Relaxed structures: amorphous Zr45Ti30Pb20Hf5 oxide

A learned potential made each cell by melting and quenching, and DFT then relaxed it at 0 K.

A cell of the glass, with its volume free (Hf2O65Pb7Ti11Zr16), relaxed in r2SCAN+rVV10:
101
Lattice="11.0967 0 0 0 11.0967 0 0 0 11.0967" pbc="T T T"
O 9.061 10.403 0.069
O 4.633 8.875 0.16
O 2.117 0.624 0.283
O 9.46 4.163 0.399
O 6.499 6.224 0.425
Pb 2.652 7.312 0.381
Pb 5.279 4.378 0.483
O 7.354 8.552 0.564
Zr 3.987 10.782 0.608
O 6.014 0.037 0.745
O 0.701 5.855 0.889
O 9.478 7.005 0.925
Pb 1.94 2.798 1.127
Zr 7.645 10.528 1.507
Pb 0.335 10.623 1.495
O 3.841 5.675 1.62
O 11.013 2.132 1.737
O 2.633 9.599 1.773
O 8.27 1.557 1.987
Zr 7.601 6.932 1.998
O 3.975 1.146 2.207
Zr 9.481 3.271 2.21
O 7.412 4.692 2.52
Zr 11.021 6.717 2.55
O 1.995 7.223 2.918
O 7.654 8.85 2.949
O 5.673 7.323 3.039
O 10.903 8.719 3.005
O 10.878 4.614 3.18
O 9.092 6.591 3.358
O 6.704 11.034 3.539
O 9.531 10.975 3.549
Zr 3.806 6.255 3.579
Ti 4.936 0.816 3.656
Zr 2.51 9.198 3.789
O 4.529 9.967 3.771
Ti 8.213 1.007 3.899
Ti 6.093 8.871 3.936
O 1.213 10.897 3.949
O 5.812 2.491 4.018
Ti 6.908 4.105 4.134
O 8.585 2.931 4.241
O 5.15 4.851 4.342
O 2.618 4.938 4.587
Ti 10.795 9.735 4.618
O 2.028 2.615 4.702
Zr 0.698 4.224 4.99
O 3.571 7.799 4.959
Zr 3.949 3.347 5.143
O 3.95 1.233 5.167
O 7.595 5.357 5.323
Zr 8.8 7.087 5.279
O 1.041 8.556 5.255
O 6.759 8.15 5.468
O 10.558 6.035 5.576
O 9.321 9.047 5.567
O 8.174 0.804 5.73
Hf 1.532 0.891 5.723
O 10.881 2.502 5.709
O 2.713 10.258 6.023
O 10.932 10.917 6.218
Zr 9.025 2.544 6.516
O 7 3.236 6.675
Zr 2.461 8.277 6.838
O 1.009 4.582 6.975
O 4.023 3.718 7.11
Zr 8.94 10.484 7.073
O 5.79 6.358 7.255
O 8.603 6.782 7.259
Pb 4.509 10.958 7.298
Hf 7.405 5.105 7.441
Ti 6.301 8.246 7.373
O 7.025 9.964 7.364
O 4.586 8.717 7.474
O 3.024 6.388 7.571
O 2.133 1.595 7.657
O 9.287 4.237 7.671
Zr 10.641 5.941 7.721
O 0.639 7.713 7.805
O 9.108 1.232 8.052
Ti 4.403 5.616 8.362
Pb 5.647 2.547 8.475
Zr 1.996 3.671 8.489
O 9.612 9.312 8.604
O 2.169 9.689 8.554
O 6.253 4.575 9.032
Ti 0.416 9.236 8.997
O 7.042 8.056 9.188
Ti 2.021 0.672 9.434
O 0.493 4.958 9.407
O 0.278 0.003 9.468
O 9.59 6.546 9.513
O 3.564 4.256 9.568
O 3.875 0.344 9.694
O 4.55 6.691 9.819
O 1.306 2.438 9.917
Pb 9.809 1.468 10.213
Zr 8.994 8.387 10.361
Ti 5.862 7.736 10.583
O 0.095 8.571 10.607
Ti 10.442 5.512 10.798

A cell of the glass, with its volume free (Hf2O63Pb7Ti10Zr16), relaxed in r2SCAN+rVV10:
98
Lattice="10.9593 0 0 0 10.9593 0 0 0 10.9593" pbc="T T T"
O 10.199 7.312 0.003
O 8.215 1.801 0.087
O 0.679 9.633 0.113
O 0.31 1.105 0.219
O 2.294 3.53 0.304
O 3.808 0.15 0.373
Pb 8.158 8.592 0.375
Zr 6.112 5.771 0.64
O 2.577 7.609 0.613
Ti 7.014 2.852 0.817
Zr 3.743 2.144 0.948
Zr 3.945 9.206 1.085
Pb 10.836 3.205 1.194
Zr 2.857 5.491 1.167
O 5.918 9.497 1.157
Zr 0.651 8.01 1.402
O 0.809 5.888 1.518
Ti 0.729 0.004 1.604
O 5.764 1.787 1.651
O 7.584 4.37 1.74
O 4.608 6.472 1.937
O 2.275 1.338 2.028
O 4.031 3.862 2.102
O 2.161 9.696 2.245
O 10.414 9.502 2.315
O 7.099 6.834 2.402
Pb 6.868 10.882 2.638
O 10.936 1.036 2.992
Ti 8.524 5.68 3.031
O 10.093 4.573 3.178
O 9.813 7.055 3.229
O 4.43 8.83 3.204
O 2.414 5.447 3.285
Ti 0.47 5.783 3.542
O 1.104 7.706 3.554
Zr 5.416 7.089 3.717
Ti 3.415 4.027 3.937
Zr 1.761 1.239 4.005
O 1.473 3.268 4.097
Ti 10.352 8.931 4.144
O 3.828 2.133 4.265
Zr 2.663 8.8 4.309
O 5.028 5.02 4.414
O 7.911 5.35 4.624
O 5.891 0.099 4.737
O 0.741 10.081 4.699
O 8.962 9.938 4.842
O 3.045 10.784 4.918
Pb 6.595 3.486 5.035
O 3.735 7.195 5.038
Pb 9.369 1.473 5.198
O 0.626 5.638 5.437
Ti 4.586 0.927 5.541
O 6.283 7.283 5.603
O 3.1 4.213 5.844
O 10.198 8.044 5.914
O 1.066 1.517 5.995
Zr 1.11 3.713 6.093
O 10.033 3.449 6.447
O 2.093 8.703 6.4
Zr 4.347 5.773 6.516
O 5.359 2.17 6.684
Ti 9.19 9.598 6.743
Pb 7.998 6.245 6.811
Zr 1.763 10.652 6.792
O 6.141 4.633 6.97
Zr 0.8 7.164 7.024
Pb 5.787 8.947 7.045
O 8.424 0.367 7.053
O 3.837 0.104 7.193
O 2.525 6.219 7.447
O 7.997 8.565 7.538
O 10.844 10.061 7.584
O 4.825 7.133 7.995
O 10.457 5.8 8.105
O 1.237 3.431 8.202
Hf 5.682 3.123 8.441
O 4.034 4.348 8.351
O 7.816 3.034 8.456
Zr 9.822 3.551 8.46
O 1.94 0.118 8.832
O 10.085 1.631 8.892
Zr 8.049 0.942 9.047
O 1.104 7.687 8.98
O 5.985 0.987 9.073
Zr 3.998 0.126 9.261
Ti 2.597 3.804 9.333
Zr 3.221 7.141 9.295
Hf 0.033 10.805 9.58
O 3.799 2.241 9.702
O 9 10.271 9.718
O 3.98 9.072 9.785
Ti 0.069 6.142 9.851
O 1.889 5.516 9.984
O 10.242 4.45 10.25
O 7.079 6.88 10.426
O 6.056 3.785 10.536
O 4.285 5.853 10.551

A cell of the glass, with its volume free (HfO63Pb7Ti11Zr16), relaxed in r2SCAN+rVV10:
98
Lattice="10.9954 0 0 0 10.9954 0 0 0 10.9954" pbc="T T T"
Ti 6.409 0.432 0.242
O 6.468 9.557 0.177
O 7.622 2.256 0.37
O 7.681 6.071 0.355
O 10.741 6.104 0.38
O 1.448 0.148 0.463
O 2.571 2.418 0.533
Ti 6.508 7.685 0.526
Ti 0.161 9.59 0.623
Pb 6.047 3.978 0.766
O 2.57 5.312 0.843
O 9.478 8.682 0.805
Zr 3.44 0.537 1.039
O 5.037 6.921 1.15
O 5.289 1.456 1.288
Zr 9.254 1.642 1.43
Zr 0.672 4.632 1.48
O 0.138 2.579 1.606
O 1.126 8.512 1.617
Zr 9.153 6.57 1.73
O 7.731 0.129 1.824
O 4.077 9.775 1.76
O 10.344 10.85 1.852
O 7.458 7.934 2.153
O 9.844 4.8 2.431
Zr 3.612 6.1 2.443
Hf 8.842 9.584 2.734
O 8.38 2.707 2.882
O 4.151 4.341 3
O 2.981 0.746 3.065
O 1.438 5.768 3.083
O 9.982 7.86 3.271
O 3.076 7.779 3.494
Pb 6.487 1.377 3.558
O 7.968 5.917 3.621
Zr 1.029 7.774 3.627
Zr 3.514 9.801 3.636
Pb 0.785 0.86 3.811
Ti 6.888 7.331 3.992
Ti 8.745 4.078 4.087
O 5.236 6.64 4.168
O 7.448 9.211 4.18
O 1.509 9.668 4.268
O 9.63 10.648 4.308
Pb 4.016 3.087 4.768
O 4.995 10.256 4.845
O 7.085 3.768 4.917
O 10.11 5.012 5.053
O 9.27 2.543 5.338
O 1.691 3.421 5.44
O 7.286 0.756 5.67
O 1.161 6.838 5.718
Ti 0.69 4.961 5.794
O 6.713 7.654 5.904
Zr 6.564 9.847 6.028
Zr 9.42 0.55 6.088
O 4.367 4.854 6.183
Ti 5.081 6.542 6.164
Pb 9.504 7.739 6.306
Ti 7.643 2.854 6.455
O 0.396 0.738 6.774
O 3.746 7.594 6.791
O 8.546 9.778 6.936
O 0.337 8.999 7.092
O 3.347 1.446 7.168
O 5.931 2.503 7.324
Ti 1.884 7.86 7.26
Zr 1.688 2.471 7.362
O 8.071 4.182 7.526
O 0.315 4.396 7.496
O 8.717 1.628 7.726
O 6.045 5.968 7.708
O 5.546 10.076 7.781
Zr 4.991 4.217 8.148
O 2.827 3.948 8.236
O 2.479 9.554 8.193
Ti 0.909 10.415 8.225
Zr 4.919 1.007 8.44
O 9.421 6.759 8.483
O 1.456 6.81 8.594
O 1.296 1.327 9.071
Zr 7.673 5.792 9.081
Zr 10.907 5.517 9.291
Pb 4.48 8.715 9.322
Zr 8.331 2.64 9.397
Pb 8.389 9.517 9.388
O 6.874 0.857 9.495
O 4.505 2.643 9.617
O 6.72 4.011 9.58
O 6.875 7.65 9.601
O 0.009 9.794 9.693
O 9.271 4.431 9.765
O 4.51 5.259 9.865
O 4.462 0.016 10.231
O 0.886 3.903 10.324
Zr 3.028 4.018 10.287
O 9.952 1.676 10.463
Ti 0.871 1.827 10.819

A cell of the glass, with its volume free (Hf2O65Pb7Ti11Zr16), relaxed in r2SCAN+rVV10:
101
Lattice="11.1235 0 0 0 11.1235 0 0 0 11.1235" pbc="T T T"
O 7.732 0.6 0.138
O 9.375 3.454 0.311
O 0.946 3.933 0.289
O 9.539 9.757 0.294
O 1.936 6.494 0.528
O 1.295 9.363 0.482
Ti 6.296 10.846 0.622
O 10.493 1.053 0.773
O 6.417 3.505 0.969
O 8.31 7.166 1.085
O 5.562 6.561 1.323
O 3.583 4.773 1.414
Ti 8.051 3.389 1.588
O 5.492 1.022 1.725
Zr 9.032 0.048 1.782
Zr 4.589 3.006 1.869
Pb 0.343 5.6 1.878
Pb 2.987 10.2 1.87
O 7.127 10.263 2.306
O 3.013 1.888 2.424
O 8.253 1.822 2.577
Zr 3.968 6.314 2.724
Zr 7.285 6.615 2.656
O 8.041 4.776 2.826
O 3.139 8.139 3.325
O 1.363 10.951 3.263
Ti 6.128 0.574 3.403
O 9.618 10.212 3.47
O 0.868 3.499 3.659
O 4.622 4.634 3.718
O 1.951 5.866 3.692
O 5.6 7.276 3.714
O 5.599 2.311 3.858
O 4.786 10.602 3.886
Zr 1.807 1.768 3.972
O 8.44 7.7 3.987
O 0.144 7.935 4.373
Ti 8.109 9.55 4.639
O 7.463 0.168 4.732
Zr 0.184 10.117 4.693
Ti 1.888 7.428 4.831
Zr 4.657 8.808 4.877
Pb 8.381 2.873 5.019
O 10.352 5.341 5.018
Ti 4.789 3.522 5.145
Ti 0.886 4.656 5.118
O 0.186 1.076 5.165
O 3.302 2.231 5.334
Ti 9.676 7.058 5.414
O 2.047 9.286 5.376
O 3.689 7.261 5.726
O 6.602 8.832 5.729
O 9.339 9.264 5.896
O 6.329 3.492 6.094
O 1.639 6.023 6.212
O 0.923 3.319 6.495
O 8.346 6.479 6.488
O 4.217 10.005 6.546
Pb 5.568 0.658 6.573
O 3.717 4.341 6.643
O 9.107 1.801 6.848
O 0.267 10.406 6.793
O 10.755 7.432 6.953
Hf 10.997 1.373 7.247
O 5.589 6.06 7.239
Ti 2.711 2.845 7.271
Zr 2.314 9.983 7.369
Zr 3.473 6.327 7.525
Zr 6.93 7.572 7.456
O 1.975 1.069 7.628
Zr 10.219 9.089 7.962
O 4.376 2.097 8.059
O 2.636 8.096 8.096
Pb 6.022 4.15 8.337
Pb 10.872 5.584 8.366
O 8.299 8.836 8.481
O 6.393 10.872 8.45
O 5.279 8.213 8.56
O 10.053 0.024 8.875
Pb 8.176 1.369 9.023
O 2.372 3.354 8.984
O 3.431 10.559 8.982
O 10.688 2.583 9.055
O 1.846 5.97 9.111
O 0.89 9.525 9.063
Ti 5.145 9.908 9.296
O 4.353 5.636 9.596
O 7.229 6.719 9.555
Zr 3.297 1.404 9.729
O 10.368 7.615 9.69
Zr 1.945 7.957 10.165
O 1.422 1.12 10.504
Zr 5.449 7.129 10.507
Zr 8.577 8.121 10.508
Zr 2.729 4.664 10.643
Hf 0.146 10.663 10.628
O 4.871 0.195 10.658
O 3.825 8.372 10.706
Ti 10.954 2.616 10.824
O 6.446 9.136 10.789
O 3.894 2.842 11.014

A cell of the glass, with its volume free (Hf2O63Pb7Ti10Zr16), relaxed in r2SCAN+rVV10:
98
Lattice="10.9172 0 0 0 10.9172 0 0 0 10.9172" pbc="T T T"
O 10.065 1.041 0.146
O 6.992 1.773 0.121
O 4.05 0.253 0.192
O 1.965 9.105 0.418
O 8.068 4.002 0.734
Pb 9.509 5.935 0.651
O 1.498 1.011 0.83
O 4.773 3.113 0.822
Ti 7.878 0.332 0.855
O 7.357 7.48 0.918
Zr 1.915 4.879 0.984
Zr 5.428 6.624 0.997
Hf 0.228 10.387 1.157
O 3.414 6.155 1.414
Zr 3.39 1.681 1.503
O 0.901 6.484 1.525
O 9.189 10.05 1.715
Zr 6.573 3.087 1.813
O 6.697 10.13 1.788
O 6.03 5.152 2.205
Zr 2.487 7.921 2.174
O 4.628 8.178 2.159
O 8.227 1.688 2.28
O 2.325 3.596 2.422
Zr 8.058 8.592 2.503
O 5.036 1.173 2.835
O 0.746 9.157 2.758
O 9.485 7.116 2.853
O 3.094 9.907 2.918
O 0.092 0.542 3.094
Zr 5.193 9.943 3.246
Ti 9.676 1.727 3.417
O 2.5 1.292 3.507
O 10.603 3.227 3.819
O 6.63 3.201 3.88
Ti 10.701 7.924 3.923
Ti 1.694 10.629 3.895
O 6.737 8.472 3.997
Pb 4.275 5.27 4.067
O 1.798 7.359 4.057
Pb 7.959 5.077 4.214
Hf 1.719 3.024 4.333
O 9.419 9.24 4.315
O 3.828 3.178 4.796
O 6.397 0.055 4.859
Zr 5.409 1.951 4.914
O 8.996 1.247 4.987
O 1.845 4.882 5.023
O 4.461 9.029 5.037
O 6.103 5.806 5.446
O 10.695 7.09 5.527
O 1.866 9.967 5.573
Zr 8.183 10.29 5.559
Ti 1.65 6.444 5.784
O 1.284 1.923 5.967
Zr 5.87 7.812 5.995
O 4.043 0.646 6.229
O 8.365 4.696 6.381
O 3.255 6.868 6.542
Ti 3.545 9.835 6.475
O 6.308 2.666 6.598
O 7.56 8.635 6.603
Pb 9.71 2.721 6.746
O 8.782 0.097 7.314
O 0.755 5.619 7.346
Pb 9.379 6.747 7.368
Zr 6.524 4.633 7.488
O 4.735 8.787 7.563
Zr 2.215 1.448 7.666
O 6.111 6.687 7.832
O 4.42 4.766 7.899
O 10.7 9.02 8.083
Pb 5.893 1.1 8.258
O 2.866 10.481 8.265
O 3.858 2.163 8.512
Zr 4.108 6.738 8.528
O 1.126 3.129 8.566
O 0.719 0.806 9.033
O 9.057 2.147 9.013
O 8.091 4.833 8.966
Ti 0.916 4.92 8.981
O 2.435 7.945 9.049
O 6.199 3.24 9.141
Zr 9.722 10.85 9.069
Ti 0.631 8.249 9.441
Pb 7.169 8.264 9.473
O 10.818 6.562 9.589
Zr 4.187 3.75 9.743
O 2.541 5.298 9.734
Ti 7.939 3.275 9.932
Zr 3.496 9.627 10.026
O 7.963 10.427 10.073
O 5.106 5.62 10.21
O 4.948 8.2 10.178
Ti 0.673 2.161 10.409
O 10.452 9.343 10.497
O 0.184 4.068 10.749
O 2.497 2.935 10.801

A cell of the glass, with its volume free (Hf2O65Pb7Ti11Zr16), relaxed in r2SCAN+rVV10:
101
Lattice="11.0543 0 0 0 11.0543 0 0 0 11.0543" pbc="T T T"
Zr 8.481 3.731 0.047
O 10.991 8.806 0.24
Zr 7.115 7.356 0.309
O 6.805 5.311 0.437
Ti 5.309 10.049 0.412
Ti 0.442 1.543 0.498
O 4.678 3.47 0.615
Zr 2.603 3.889 0.857
Zr 10.429 6.625 0.851
O 10.127 2.629 0.953
O 1.612 10.751 0.974
O 6.587 0.077 1.199
Ti 5.637 1.799 1.16
O 1.153 5.447 1.17
O 7.224 2.669 1.26
O 9.342 5.073 1.365
O 5.759 8.467 1.453
O 10.245 0.169 1.596
O 1.9 2.082 1.704
O 8.499 7.814 1.753
O 3.98 10.067 1.819
Ti 0.105 9.769 1.917
Pb 5.666 4.671 2.62
O 3.324 4.824 2.553
Zr 2.79 0.441 2.68
O 4.688 1.72 2.745
O 0.095 7.356 2.655
Zr 1.786 6.056 3.034
Pb 7.712 9.469 3.144
Pb 9.71 3.319 3.194
Zr 4.578 8.558 3.227
O 5.64 6.774 3.341
O 2.857 7.737 3.381
O 9.93 9.463 3.45
O 1.19 10.465 3.462
O 0.643 4.415 3.671
O 8.787 0.697 4.29
O 2.623 1.673 4.351
O 4.157 10.523 4.389
Zr 10.193 7.57 4.556
O 0.083 1.905 4.828
Zr 4.537 2.105 4.838
Hf 10.682 10.91 4.83
O 9.682 5.599 4.893
O 1.056 6.594 5.139
O 8.267 8.027 5.165
O 5.373 8.503 5.221
O 6.125 1.016 5.371
O 4.748 3.958 5.407
Ti 0.35 4.936 5.433
Pb 6.357 6.47 5.467
O 10.889 9.027 5.771
Ti 5.386 10.255 5.8
Ti 8.028 0.887 5.886
Ti 1.544 1.983 5.885
O 1.91 3.819 5.969
O 1.269 0.061 6.286
Pb 2.176 8.846 6.279
O 7.32 10.217 6.293
O 9.689 0.321 6.652
O 3.622 1.858 6.761
O 8.009 2.476 6.905
O 10.599 4.464 7.042
Ti 8.287 8.738 7.008
Zr 3.681 4.006 7.267
O 9.532 7.247 7.401
O 4.52 10.12 7.371
Pb 8.541 5.064 7.501
O 6.809 7.97 7.631
O 0.669 2.136 7.769
O 5.063 5.237 7.962
Zr 0.154 0.167 8.087
O 2.112 4.995 8.273
O 3.285 7.576 8.29
O 6.193 0.843 8.515
O 9.213 9.614 8.476
Ti 7.384 2.134 8.614
O 0.867 9.189 8.598
Zr 4.129 0.94 8.778
Zr 0.47 3.927 8.794
Zr 5.107 8.393 8.781
O 2.264 0.245 8.968
O 4.168 2.995 9.004
Zr 10.301 7.957 9.075
O 6.975 3.699 9.476
O 9.656 4.311 9.515
Ti 2.376 6.569 9.592
O 0.449 6.377 9.748
O 8.596 1.723 9.858
Zr 5.265 4.781 9.97
O 5.46 6.858 10.024
O 4.042 9.749 9.979
O 11.018 0.441 10.095
O 6.54 9.175 10.231
O 8.938 7.147 10.349
Hf 1.949 9.735 10.304
O 1.25 2.98 10.49
O 3.306 5.285 10.542
O 2.424 7.867 10.837
Pb 8.66 10.707 10.774
O 4.662 0.919 10.876
